Relaxed point defects in CdGe3O7 (C2)

Each is one defect in a periodic cell, named by the atoms that it adds and removes. Nearby atoms may have rearranged, and its site needn't be the most stable one. Unless it was free, the lattice is the bulk crystal's, which may come from another functional.

Ge in place of one O atom (Cd8Ge25O55, charge +5, atomic moments summing to 0.8 μB), relaxed in r2SCAN:
88
Lattice="4.7494 0 9.3225 6.756 8.2578 0.1224 -6.756 8.2578 -0.1224" pbc="T T T"
Ge -3.258 6.944 -0.037
Cd 0.163 14.285 0.035
Cd -3.497 10.141 0.076
O -1.665 11.075 0.694
O -4.942 7.134 0.831
O -1.645 2.797 0.855
O 1.839 6.884 0.852
O 0.848 1.686 1.091
O -2.593 8.268 1.14
O 0.638 9.583 1.109
O -2.251 5.582 1.208
O 4.274 5.652 1.174
O 0.357 12.433 1.248
O 0.387 4.462 1.299
O 3.583 8.676 1.438
Ge 1.77 8.446 1.726
Ge -2.159 12.356 1.799
Ge 1.048 0.157 1.911
Ge 4.294 12.179 2.055
O 2.991 3.308 2.265
Ge -0.568 5.775 2.278
O 6.257 7.647 2.434
O 2.74 11.514 2.431
Ge 1.458 4.001 2.692
Ge 4.707 8.424 2.809
Ge 1.16 12.35 2.798
Ge -2.768 8.455 2.878
O -4.58 8.689 3.15
O -1.421 4.436 3.329
O 1.262 5.638 3.419
O -1.374 12.441 3.359
O 1.599 8.289 3.466
O -1.644 9.603 3.484
O 1.543 13.899 3.524
O 4.916 9.981 3.579
O 0.653 2.832 3.735
O -2.818 6.894 3.75
O 3.94 7.153 3.775
O 0.655 11.09 3.92
Ge 2.243 6.933 4.626
Cd 2.468 10.137 4.556
Ge -1.064 10.936 4.61
Cd 5.564 6.028 4.7
Ge 5.822 11.033 4.825
Ge 2.333 14.886 4.835
Cd 2.094 1.85 5.066
Cd -1.378 6.086 5.193
O 3.971 2.872 5.426
O 7.382 7.106 5.414
O 4.113 11.258 5.45
O 0.608 6.968 5.51
O 3.165 5.637 5.612
O -0.453 4.23 5.822
O 6.051 4.219 5.91
O 2.656 8.372 5.852
O 6.652 9.809 5.936
O 9.623 8.201 5.992
O -0.317 9.878 5.974
O 3.169 13.836 6.05
Ge 3.421 4.157 6.519
Ge 0.167 8.319 6.579
Ge 6.741 8.21 6.651
O 5.141 7.464 6.839
Ge 3.432 12.214 6.757
O 1.876 11.395 6.949
O 1.869 3.365 6.957
O -1.386 7.474 7.085
Ge 0.33 12.224 7.16
Ge 3.588 8.307 7.35
Ge 3.773 16.481 7.374
Ge 7.076 12.412 7.533
O 7.366 5.585 7.987
O 4.064 9.868 7.953
O 3.857 1.574 8.064
O 4.185 4.236 8.113
O 1.089 8.384 8.085
O 4.44 12.469 8.149
O 7.634 8.203 8.161
O 0.588 5.634 8.314
O 3.143 6.958 8.43
O 6.397 3.042 8.609
O 6.527 11.127 8.624
Cd 5.152 6.076 8.727
O 9.886 7.14 8.747
Cd 8.409 10.1 8.961
Ge 4.685 2.767 9.201
Ge 8.188 6.641 9.209
Ge 4.804 10.924 9.317

Ge in place of one O atom (Cd8Ge25O55, charge -1, atomic moments summing to 0.6 μB), loosely relaxed in r2SCAN:
88
Lattice="4.7494 0 9.3225 6.756 8.2578 0.1224 -6.756 8.2578 -0.1224" pbc="T T T"
Ge 0.01 2.733 0.024
Ge 0.059 10.976 0.01
Cd 3.332 10.142 0.122
Cd -0.275 14.225 0.274
O -5.254 7.066 0.537
O -1.724 3.018 0.708
O 1.922 7.037 0.889
O -1.57 11.021 0.949
O 1.095 9.795 1.038
O 4.315 5.569 1.15
O 4.081 8.316 1.145
O 0.485 4.202 1.165
O -3.082 5.554 1.158
O 0.567 12.43 1.17
O 0.702 1.576 1.269
O -3.396 8.415 1.259
Ge -5.677 8.261 1.793
Ge -2.352 4.146 1.915
Ge -2.373 12.298 1.894
Ge 1.187 8.295 1.997
O 2.826 3.224 2.212
Ge -0.502 6.761 2.298
O 6.254 7.416 2.416
O 2.932 11.481 2.525
Ge -2.186 8.295 2.601
Ge 1.346 4.14 2.69
Ge 1.376 12.299 2.708
Ge 4.671 8.26 2.801
O 2.392 8.421 3.341
O -1.467 4.206 3.428
O 2.035 5.573 3.432
O 5.065 9.825 3.454
O 5.17 4.173 3.565
O -2.095 9.798 3.554
O 1.442 13.829 3.573
O -2.921 7.039 3.712
O 8.425 8.312 3.695
O 0.562 11.026 3.65
O 0.726 3.011 3.902
O 4.243 7.044 4.035
Cd 6.031 5.972 4.442
Cd 2.438 1.881 4.582
Ge -1.063 10.979 4.59
Ge 2.513 6.857 4.674
Ge 5.741 10.985 4.7
Ge 2.284 15.138 4.723
Cd -1.3 6.035 4.807
Cd 2.229 10.145 4.764
O 0.725 7.042 5.239
O 4.053 11.05 5.54
O 4.083 2.857 5.637
O -0.092 9.775 5.687
O 6.25 4.184 5.847
O 7.444 6.901 5.77
O 6.56 9.743 5.836
O 3.229 13.83 5.785
O 2.795 8.33 5.926
O 6.094 12.46 5.948
O 3.174 5.733 5.99
O 9.526 8.363 6.001
Ge 0.129 8.209 6.454
Ge 3.427 4.145 6.645
Ge 3.457 12.314 6.643
O -1.484 7.493 6.733
Ge 6.772 8.258 6.707
O 1.873 3.337 6.965
O 1.873 11.527 6.956
O 5.229 7.483 7.198
Ge 7.048 4.056 7.399
Ge 7.077 12.408 7.399
Ge 3.613 8.205 7.473
Ge 10.48 8.262 7.463
O 0.57 5.748 7.914
O 0.978 8.338 7.984
O 4.402 4.205 8.1
O 3.922 1.483 8.227
O 7.733 8.36 8.163
O 3.843 9.774 8.23
O 4.247 12.437 8.198
O 7.279 5.567 8.261
O 9.814 6.9 8.395
O 6.425 11.134 8.424
O 6.442 2.785 8.49
O 3.021 7.034 8.686
Cd 5.051 6.034 9.118
Ge 1.232 6.858 9.242
Cd 1.498 10.149 9.174
Ge 8.221 6.879 9.322

Ge in place of one Cd atom (Cd7Ge25O56, charge +2), loosely relaxed in r2SCAN:
88
Lattice="4.7494 0 9.3225 6.756 8.2578 0.1224 -6.756 8.2578 -0.1224" pbc="T T T"
Ge -3.384 6.882 -0.056
Ge 0.007 2.763 0.003
Cd -3.474 10.12 0.013
Cd 3.227 10.114 0.19
Ge -0.424 5.924 0.413
O 1.34 6.757 0.525
O -5.048 6.978 0.788
O -1.704 11.079 0.809
O -1.649 2.702 0.862
O 0.918 1.503 1.041
O -2.22 5.514 1.003
O -2.924 8.269 1.14
O 0.888 9.693 1.109
O 4.193 5.665 1.172
O 0.405 12.424 1.187
O 0.231 4.39 1.308
O 3.349 8.172 1.382
Ge 1.162 8.094 1.808
Ge -5.725 8.26 1.846
Ge -2.326 12.375 1.854
O -0.511 7.275 1.974
Ge 4.496 12.233 2.085
O 2.832 3.355 2.275
O 6.16 7.541 2.335
O 2.844 11.611 2.259
Ge -1.983 8.166 2.616
Ge 1.313 4.147 2.742
Ge 4.568 8.217 2.746
Ge 1.27 12.381 2.711
O -4.822 8.364 3.346
O -1.61 9.665 3.393
O -1.413 12.441 3.36
O -1.532 4.196 3.521
O 1.57 5.69 3.454
O 1.72 8.261 3.478
O 1.527 13.938 3.455
O 0.593 2.799 3.631
O 4.742 9.777 3.553
O -2.692 6.938 3.667
O 3.996 7 3.885
O 0.718 11.21 3.931
Cd 2.477 10.081 4.546
Ge -1.019 10.944 4.592
Ge 2.383 15.12 4.629
Cd 5.742 6.008 4.693
Ge 2.312 6.834 4.697
Ge 5.749 10.982 4.745
Cd 2.187 1.892 4.842
Cd -1.26 5.972 4.964
O 4.014 2.894 5.425
O 0.624 6.937 5.494
O 7.478 6.984 5.555
O 4.127 11.054 5.635
O -0.379 4.15 5.778
O 6.704 9.757 5.802
O 3.261 13.862 5.781
O 3.152 5.661 5.889
O 2.706 8.305 5.919
O -0.261 9.819 5.881
O 9.634 8.306 6.002
O 5.927 4.231 6.064
Ge 6.827 8.217 6.645
Ge 0.119 8.256 6.557
Ge 3.349 12.311 6.628
Ge 3.592 4.151 6.65
O 5.246 7.441 6.823
O 1.782 11.488 6.805
O -1.45 7.472 7.021
O 2.028 3.315 7.079
Ge 0.446 4.087 7.325
Ge 3.743 8.217 7.346
Ge 3.774 0.112 7.388
Ge 7.082 4.149 7.393
O 4.107 1.747 7.957
O 7.754 5.659 7.952
O 1.063 8.3 8.059
O 4.22 12.45 8.14
O 0.606 5.618 8.181
O 7.624 8.327 8.205
O 3.911 9.736 8.17
O 4.276 4.472 8.335
O 6.404 11.132 8.466
O 3.26 6.968 8.6
O 6.459 3.156 8.712
O 9.882 7.338 8.805
Ge 8.139 6.811 9.265
Ge 4.729 10.955 9.312
Cd 4.763 14.257 9.263

Ge in place of one Cd atom (Cd7Ge25O56, charge +1, atomic moments summing to 0.9 μB), loosely relaxed in r2SCAN:
88
Lattice="4.7494 0 9.3225 6.756 8.2578 0.1224 -6.756 8.2578 -0.1224" pbc="T T T"
Cd -3.451 10.167 -0.001
Ge -0.013 10.955 0.004
Cd -0.012 14.25 0.008
Cd 3.263 10.136 0.148
Ge -0.476 5.891 0.305
O 1.637 6.809 0.756
O -5.053 6.974 0.806
O -1.68 11.067 0.845
O -1.654 2.715 0.87
O -2.249 5.521 0.995
O 0.917 1.523 1.074
O -2.933 8.297 1.115
O 0.93 9.731 1.12
O 4.287 5.663 1.195
O 0.428 12.426 1.193
O 0.28 4.307 1.251
O 3.557 8.3 1.366
Ge -5.71 8.274 1.848
Ge 1.168 8.146 1.852
Ge -2.318 12.375 1.873
O -0.494 7.38 2.017
Ge 4.505 12.253 2.078
O 2.832 3.366 2.245
O 2.868 11.622 2.301
O 6.205 7.531 2.374
Ge -1.997 8.209 2.603
Ge 1.297 4.138 2.716
Ge 1.293 12.377 2.713
Ge 4.626 8.251 2.775
O -4.821 8.36 3.353
O -1.746 9.712 3.429
O -1.447 12.443 3.395
O -1.478 4.198 3.495
O 1.524 5.639 3.528
O 1.797 8.279 3.492
O 1.498 13.924 3.495
O -2.704 6.938 3.621
O 4.798 9.783 3.618
O 0.623 2.813 3.68
O 4.018 6.997 3.867
O 0.7 11.158 3.851
Cd 2.439 10.107 4.609
Ge -1.02 10.972 4.59
Ge 2.384 15.123 4.629
Cd 5.76 6.024 4.693
Ge 2.33 6.84 4.681
Cd 2.223 1.889 4.815
Cd -1.2 5.999 4.848
Ge 5.753 10.977 4.751
O 4.036 2.864 5.494
O 0.647 6.951 5.504
O 7.486 6.981 5.588
O 4.115 11.071 5.629
O 3.19 5.654 5.841
O -0.205 9.808 5.795
O 6.695 9.752 5.821
O 3.287 13.877 5.766
O 2.74 8.311 5.898
O 6.286 12.43 5.914
O 6.047 4.225 5.972
O 9.64 8.301 5.962
Ge 0.064 8.263 6.536
Ge 3.494 4.131 6.625
Ge 3.381 12.341 6.633
Ge 6.833 8.221 6.674
O 1.816 11.519 6.838
O 5.256 7.439 6.907
O 1.934 3.317 7.014
O -1.484 7.45 6.959
Ge 3.729 8.219 7.348
Ge 7.078 4.144 7.387
Ge 7.125 12.361 7.443
Ge 10.476 8.294 7.5
O 3.991 1.631 8.043
O 7.61 5.65 8.053
O 0.938 8.358 8.064
O 0.535 5.617 8.19
O 7.691 8.342 8.193
O 3.898 9.717 8.212
O 4.231 12.446 8.158
O 4.228 4.33 8.256
O 3.074 6.95 8.468
O 6.389 11.116 8.462
O 6.416 3.017 8.575
O 9.856 7.181 8.718
Ge 1.313 6.929 9.22
Ge 4.738 2.724 9.301
Ge 8.127 6.822 9.347
